Relaxed structures: Cmc21 Sr2Nb2O7(010) on P4/nmm SnO(001)

2 cells of Sr2Nb2O7(010) on 3 of SnO(001), with [100] along [100]; the film is strained by −0.3% and −4.1% in the plane and +2.2% along its normal. The learned potential PET-MAD placed the film on the substrate, for up to three pairs of terminations. DFT then relaxed up to 6 Å on each side of the interface, with the rest of the substrate held and the rest of the film rigid, and the same atoms of each slab alone.

The strained slab of Cmc21 Sr2Nb2O7(010) alone (16 Nb, 56 O and 16 Sr atoms), relaxed in r2SCAN+rVV10:
88
Lattice="3.7972 0 0 0 11.3917 0 0 0 38.4" pbc="T T F"
O 0.033 1.075 6.599
O 0.033 6.77 6.599
O 0.033 3.895 6.995
O 0.033 9.591 6.995
Sr 1.932 5.389 7.29
Sr 1.932 11.085 7.291
Nb 0.033 2.341 7.908
Nb 0.033 8.036 7.908
O 1.932 2.08 8.358
O 1.932 7.775 8.357
O 0.032 0.344 9.331
O 0.032 6.04 9.331
O 0.033 3.203 9.868
O 0.033 8.898 9.868
Nb 0.032 4.918 10.785
Nb 0.032 10.614 10.785
Sr 1.931 2.075 11.022
Sr 1.931 7.771 11.022
O 1.931 4.706 11.123
O 1.931 10.402 11.123
O 0.034 0.624 12.156
O 0.034 6.32 12.156
O 0.031 3.478 12.623
O 0.031 9.174 12.623
O 1.93 1.867 13.674
Sr 1.93 4.941 13.741
O 1.93 7.562 13.674
Sr 1.93 10.637 13.741
Nb 0.031 2.109 14.011
Nb 0.031 7.805 14.011
O 0.031 0.346 14.92
O 0.031 6.042 14.92
O 0.031 3.223 15.443
O 0.031 8.919 15.443
O 1.931 4.842 16.445
O 1.931 10.538 16.445
Nb 0.032 5.149 16.787
Nb 0.032 10.845 16.787
O 0.032 0.964 17.792
O 0.032 6.66 17.792
Sr 1.931 2.52 18.061
Sr 1.931 8.216 18.061
O 0.033 3.987 18.261
O 0.033 9.683 18.261
O 1.931 1.133 20.139
O 1.931 6.829 20.139
Sr 0.032 5.361 20.344
Sr 0.032 11.057 20.344
O 1.93 3.804 20.6
O 1.93 9.5 20.6
Nb 1.93 2.296 21.61
Nb 1.93 7.991 21.61
O 0.032 1.997 21.953
O 0.032 7.693 21.953
O 1.928 0.381 22.958
O 1.928 6.077 22.958
O 1.931 3.197 23.477
O 1.931 8.892 23.477
Nb 1.93 4.958 24.387
Nb 1.93 10.654 24.387
Sr 0.032 2.092 24.654
O 0.032 4.718 24.719
Sr 0.032 7.788 24.654
O 0.032 10.414 24.719
O 1.932 0.624 25.778
O 1.932 6.32 25.778
O 1.93 3.478 26.245
O 1.93 9.174 26.245
O 0.032 1.86 27.277
O 0.032 7.556 27.277
Sr 0.031 4.924 27.376
Sr 0.031 10.62 27.376
Nb 1.931 2.073 27.617
Nb 1.931 7.769 27.617
O 1.93 0.347 28.534
O 1.93 6.043 28.534
O 1.931 3.18 29.078
O 1.931 8.876 29.078
O 0.032 4.939 30.051
O 0.032 10.634 30.051
Nb 1.932 5.212 30.495
Nb 1.932 10.908 30.495
Sr 0.033 2.561 31.1
Sr 0.033 8.257 31.1
O 1.933 1.067 31.414
O 1.933 6.763 31.414
O 1.932 3.937 31.799
O 1.932 9.633 31.799
